Relaxed point defects in SrNaP (P-62m)

Each is one defect in a periodic cell, named by the atoms that it adds and removes. Nearby atoms may have rearranged, and its site needn't be the most stable one. Unless it was free, the lattice is the bulk crystal's, which may come from another functional.

Sr in place of one P atom (Na18P17Sr19, charge +3), loosely relaxed in r2SCAN+rVV10:
54
Lattice="7.631 0 -8.9395 -3.8155 6.6086 -8.9395 3.8155 6.6086 8.9395" pbc="T T T"
Sr 1.043 6.551 -11.558
Sr 5.279 9.286 -11.269
P 3.928 6.592 -11.249
Sr 5.315 3.893 -11.119
Na -1.172 6.846 -10.088
Na 6.242 11.301 -9.181
Na 6.548 1.777 -8.932
P -0.122 4.496 -8.876
P 7.567 4.465 -8.882
Na 2.842 5.04 -8.929
Na 5.618 6.664 -8.907
Na 2.825 8.204 -8.939
P 7.62 8.91 -8.819
Sr -2.759 5.868 -8.066
Sr 5.316 3.909 -6.667
Sr 0.699 6.647 -6.671
P 3.791 6.609 -6.693
Sr 1.612 2.79 -6.628
Sr 8.086 6.55 -6.615
Sr 5.325 9.322 -6.645
Sr 1.525 10.51 -6.623
Na 6.775 1.661 -4.65
Na 6.865 11.481 -4.614
P 3.802 11.021 -4.453
P 3.783 2.17 -4.405
P -0.034 4.397 -4.395
P 7.569 4.417 -4.405
Na 2.854 5.043 -4.433
Na -1.884 6.571 -4.443
Na 5.566 6.595 -4.411
Na 2.861 8.197 -4.448
P -0.056 8.821 -4.431
P 7.587 8.734 -4.349
Sr 5.301 3.863 -2.193
P 3.737 6.622 -2.201
Sr 0.558 6.652 -2.177
Sr 5.335 9.351 -2.193
Sr 1.559 10.369 -2.237
Sr 1.554 2.945 -2.136
Sr 8.083 6.61 -2.127
Na 2.861 8.205 -0.046
P 3.751 2.274 0.129
P 7.431 4.393 0.055
Na 2.851 5.138 0.065
Na 5.513 6.643 0.06
P 7.531 8.83 0.059
Sr 8.063 6.603 2.222
Sr 1.661 3.041 2.276
P 3.655 6.745 2.379
Sr 1.931 9.675 2.499
Na 2.828 5.058 4.631
Na 5.606 6.636 4.586
Na 2.917 8.075 4.851
P 3.808 6.548 7.038

Sr in place of one P atom (Na18P17Sr19, charge -1), loosely relaxed in r2SCAN+rVV10:
54
Lattice="7.631 0 -8.9395 -3.8155 6.6086 -8.9395 3.8155 6.6086 8.9395" pbc="T T T"
Sr 3.695 6.607 -16.607
Sr 5.306 4.014 -11.344
Sr 0.776 6.608 -11.293
P 3.803 6.608 -11.275
Sr 5.305 9.204 -11.348
Na 6.446 2.113 -9.25
Na 6.447 11.102 -9.249
Na -1.45 6.61 -9.133
Na 2.903 5.014 -8.91
Na 5.66 6.606 -8.912
Na 2.903 8.203 -8.91
Sr 5.463 3.795 -6.655
P 3.815 6.607 -6.692
Sr 8.279 6.605 -6.656
Sr 5.462 9.418 -6.654
Sr 1.619 2.79 -6.637
Sr 0.539 6.604 -6.643
Sr 1.619 10.421 -6.64
Na 6.649 1.658 -4.6
Na -1.937 6.605 -4.629
Na 6.651 11.555 -4.599
Na 2.904 5.016 -4.459
Na 5.667 6.607 -4.477
Na 2.902 8.198 -4.459
P 3.741 2.217 -4.372
P 0.049 4.349 -4.377
P 7.671 4.484 -4.38
P 7.67 8.731 -4.379
P 0.047 8.865 -4.38
P 3.742 10.997 -4.371
Sr 5.393 3.88 -2.236
Sr 0.654 6.607 -2.235
P 3.836 6.607 -2.217
Sr 5.393 9.332 -2.235
Sr 1.626 2.803 -2.129
Sr 8.201 6.606 -2.142
Sr 1.624 10.41 -2.128
P 3.899 2.267 0.003
P 7.551 4.378 -0.012
P 0.052 4.521 0.008
Na 2.946 5.048 0.033
Na 5.623 6.607 0.026
Na 2.947 8.17 0.034
P 0.052 8.695 0.01
P 7.551 8.839 -0.013
P 3.898 10.949 0
Sr 1.681 2.908 2.29
P 3.874 6.607 2.341
Sr 7.999 6.609 2.314
Sr 1.684 10.308 2.291
Na 2.94 5.04 4.625
Na 5.618 6.608 4.649
Na 2.94 8.176 4.625
P 3.832 6.607 7.016

Sr in place of one P atom (Na18P17Sr19, charge +2, atomic moments summing to 0.2 μB), relaxed in r2SCAN+rVV10:
54
Lattice="7.631 0 -8.9395 -3.8155 6.6086 -8.9395 3.8155 6.6086 8.9395" pbc="T T T"
Sr 0.982 6.577 -11.508
P 3.903 6.587 -11.267
Sr 5.279 9.267 -11.301
Sr 5.329 3.902 -11.129
Na -1.242 6.862 -9.862
Na 6.174 11.292 -9.208
Na 6.567 1.765 -8.908
P -0.131 4.472 -8.867
P 7.576 4.473 -8.893
Na 2.834 5.051 -8.92
Na 5.623 6.673 -8.903
Na 2.835 8.207 -8.921
P 7.638 8.93 -8.827
Sr -2.961 5.713 -7.994
Sr 5.331 3.89 -6.674
P 3.799 6.61 -6.692
Sr 0.595 6.654 -6.683
Sr 1.648 2.786 -6.629
Sr 8.132 6.547 -6.625
Sr 5.364 9.374 -6.648
Sr 1.521 10.513 -6.631
Na 6.757 1.634 -4.65
Na 6.828 11.506 -4.621
Na -1.865 6.567 -4.51
Na 2.847 8.199 -4.469
P 3.792 2.188 -4.416
P 0.002 4.359 -4.36
P 7.587 4.412 -4.428
Na 2.849 5.056 -4.437
Na 5.584 6.6 -4.432
P -0.026 8.857 -4.415
P 3.79 11.023 -4.438
P 7.609 8.741 -4.349
Sr 5.315 3.877 -2.22
P 3.755 6.639 -2.209
Sr 0.582 6.655 -2.188
Sr 5.347 9.354 -2.206
Sr 1.562 10.389 -2.237
Sr 1.567 2.94 -2.136
Sr 8.093 6.621 -2.141
P 7.386 4.384 0.023
Na 2.864 8.216 -0.042
P 7.54 8.842 0.035
P 3.823 2.351 0.079
Na 2.858 5.139 0.069
Na 5.514 6.647 0.062
Sr 1.677 2.902 2.243
Sr 8.09 6.58 2.219
P 3.673 6.773 2.375
Sr 1.949 9.715 2.542
Na 2.836 5.052 4.602
Na 5.618 6.641 4.594
Na 2.942 8.07 4.858
P 3.81 6.544 7.043

Sr in place of one P atom (Na18P17Sr19, charge +4, atomic moments summing to 0.2 μB), loosely relaxed in r2SCAN+rVV10:
54
Lattice="7.631 0 -8.9395 -3.8155 6.6086 -8.9395 3.8155 6.6086 8.9395" pbc="T T T"
P 3.792 6.715 -15.734
Na 2.86 5.103 -13.508
Na 5.681 6.666 -13.414
Sr 5.246 3.976 -11.428
P 3.814 6.679 -11.231
Sr 5.409 9.389 -11.161
Sr 0.702 6.655 -11.146
Na 2.952 5.068 -8.966
Na -1.852 6.627 -8.951
Na 5.609 6.668 -8.974
Na 2.86 8.278 -8.975
Na 7.143 11.346 -8.968
Sr 7.183 2.204 -8.923
P 4.092 2.335 -8.948
P 0.045 4.463 -8.917
Sr 5.389 9.415 -6.766
Sr 1.591 2.846 -6.711
Sr 0.69 6.673 -6.718
P 3.791 6.69 -6.746
Sr 1.624 10.557 -6.717
Sr 8.369 6.758 -6.64
Sr 5.243 3.995 -6.488
P 7.648 4.482 -4.605
Na 5.6 6.75 -4.566
P 7.614 8.913 -4.554
Na 6.74 1.679 -4.502
Na 2.886 5.18 -4.465
Na 2.964 8.314 -4.518
P 3.843 2.29 -4.439
P 0.024 4.484 -4.407
P 0.092 8.881 -4.424
P 3.825 11.09 -4.429
Sr 8.131 6.691 -2.563
Sr 1.777 2.823 -2.473
P 3.898 6.715 -2.252
Sr 0.721 6.752 -2.34
Sr 5.403 9.454 -2.25
Sr 1.697 10.468 -2.255
Sr 5.423 3.97 -2.225
P 3.641 2.348 0.002
P 7.644 4.45 -0.042
Na 3.04 5.151 0.008
Na 9.348 6.525 0.01
Na 5.773 6.728 -0.008
Na 2.963 8.253 0.01
P 0.066 8.678 -0.012
P 3.917 6.703 2.277
Sr 1.668 10.516 2.261
Sr 1.821 2.785 2.519
Sr 8.095 6.689 2.538
Na 2.98 5.103 4.538
Na 2.959 8.302 4.498
Na 5.593 6.626 4.579
P 3.754 6.739 6.805

Sr in place of one Na atom (Na17P18Sr19, charge +1), relaxed in r2SCAN+rVV10:
54
Lattice="7.631 0 -8.9395 -3.8155 6.6086 -8.9395 3.8155 6.6086 8.9395" pbc="T T T"
P 3.799 6.609 -15.631
Na 2.897 4.993 -13.422
Na 5.675 6.61 -13.427
Na 2.897 8.226 -13.422
Sr 0.734 6.608 -11.272
Sr 5.383 3.874 -11.182
P 3.843 6.61 -11.192
Sr 5.381 9.344 -11.183
Na 6.632 1.65 -8.943
P 0.014 4.402 -8.939
Na 2.898 5.017 -8.944
Sr -1.955 6.606 -8.94
Na 5.67 6.608 -8.946
Na 2.898 8.201 -8.944
Na 6.632 11.568 -8.943
Sr 1.585 2.732 -6.709
Sr 5.384 3.875 -6.707
P 3.849 6.609 -6.711
Sr 8.255 6.607 -6.709
Sr 5.382 9.344 -6.707
Sr 1.587 10.487 -6.709
Sr 0.741 6.608 -6.621
P 3.821 2.205 -4.471
P 0.004 4.409 -4.48
P 7.627 4.413 -4.464
Na 2.935 5.016 -4.477
Na 5.669 6.609 -4.47
Na 2.935 8.201 -4.477
P 0.006 8.812 -4.479
P 7.627 8.807 -4.464
P 3.821 11.013 -4.471
Sr 1.575 2.832 -2.308
Sr 1.577 10.389 -2.305
Sr 5.4 3.878 -2.234
Sr 0.632 6.607 -2.229
P 3.816 6.609 -2.235
Sr 8.246 6.607 -2.236
Sr 5.399 9.341 -2.233
P 3.829 2.21 0.001
P 0.007 4.393 -0.001
P 7.619 4.401 -0.001
Na 2.895 5.017 0
Na 5.651 6.608 0.001
Na 2.894 8.203 0
P 0.007 8.825 -0.002
P 7.619 8.818 -0.001
P 3.813 6.609 2.24
Sr 8.25 6.607 2.23
Sr 1.572 2.835 2.299
Sr 1.575 10.386 2.295
Na 2.888 5.029 4.476
Na 5.663 6.609 4.476
Na 2.888 8.19 4.477
P 3.8 6.609 6.691
